Relaxed crystal structures

Li4V3O7 (P1), relaxed in r2SCAN+U:
{"group": "P1", "cell": {"a": 4.993, "b": 5.002, "c": 5.042, "alpha": 99.69, "beta": 98.79, "gamma": 100.36}, "sites": [["Li", "1a", 0, 0, 0], ["Li", "1a", 0.126, 0.26, 0.535], ["Li", "1a", 0.5773, 0.1423, 0.2692], ["Li", "1a", 0.8542, 0.719, 0.4124], ["V", "1a", 0.2806, 0.5633, 0.1334], ["V", "1a", 0.4144, 0.8531, 0.6935], ["V", "1a", 0.7215, 0.4225, 0.8408], ["O", "1a", 0.0874, 0.6504, 0.7718], ["O", "1a", 0.2218, 0.9056, 0.3497], ["O", "1a", 0.3587, 0.2114, 0.9108], ["O", "1a", 0.4996, 0.5134, 0.5017], ["O", "1a", 0.6289, 0.7657, 0.0365], ["O", "1a", 0.7501, 0.0661, 0.6357], ["O", "1a", 0.9267, 0.359, 0.1783]]}

Li3V2O5 (C2/m), relaxed in r2SCAN+U:
{"group": "C2/m", "cell": {"a": 5.065, "b": 14.282, "c": 5.032, "beta": 110.66}, "sites": [["V", "4g", 0, 0.1002, 0], ["V", "4h", 0, 0.2047, 0.5], ["Li", "4h", 0, 0.4079, 0.5], ["Li", "4g", 0, 0.3038, 0], ["Li", "2c", 0, 0, 0.5], ["Li", "2b", 0, 0.5, 0], ["O", "4i", 0.2349, 0, 0.2266], ["O", "8j", 0.2169, 0.105, 0.7626], ["O", "8j", 0.2501, 0.1981, 0.2544]]}

Li5V4O9 (P1), relaxed in r2SCAN+U:
{"group": "P1", "cell": {"a": 4.946, "b": 5.071, "c": 6.543, "alpha": 73.81, "beta": 98.62, "gamma": 98.58}, "sites": [["V", "1a", 0, 0, 0], ["V", "1a", 0.5564, 0.2358, 0.1166], ["V", "1a", 0.6727, 0.6681, 0.3483], ["V", "1a", 0.3149, 0.3491, 0.6602], ["Li", "1a", 0.1168, 0.4542, 0.2224], ["Li", "1a", 0.2243, 0.9058, 0.4609], ["Li", "1a", 0.7685, 0.0972, 0.5709], ["Li", "1a", 0.8905, 0.5724, 0.7875], ["Li", "1a", 0.4408, 0.7861, 0.88], ["O", "1a", 0.4512, 0.2994, 0.4002], ["O", "1a", 0.0166, 0.4986, 0.5141], ["O", "1a", 0.5527, 0.7045, 0.6067], ["O", "1a", 0.1128, 0.9722, 0.7357], ["O", "1a", 0.6549, 0.1744, 0.8416], ["O", "1a", 0.2278, 0.3861, 0.9405], ["O", "1a", 0.7719, 0.608, 0.0768], ["O", "1a", 0.337, 0.8608, 0.1707], ["O", "1a", 0.8769, 0.0445, 0.2736]]}

Li3V2O5 (P-1), relaxed in r2SCAN+U:
{"group": "P-1", "cell": {"a": 4.982, "b": 7.709, "c": 5.03, "alpha": 96, "beta": 108.13, "gamma": 71.49}, "sites": [["Li", "1a", 0, 0, 0], ["V", "2i", 0.4039, 0.191, 0.005], ["V", "2i", 0.7977, 0.4007, -0.0017], ["Li", "1f", 0.5, 0, 0.5], ["Li", "2i", 0.908, 0.1906, 0.4983], ["Li", "2i", 0.3035, 0.3987, 0.5015], ["O", "2i", 0.7283, -0.0008, 0.2347], ["O", "2i", 0.164, 0.2068, 0.2265], ["O", "2i", 0.3656, 0.7901, 0.2185], ["O", "2i", 0.5495, 0.3953, 0.236], ["O", "2i", 0.9399, 0.6028, 0.2291]]}
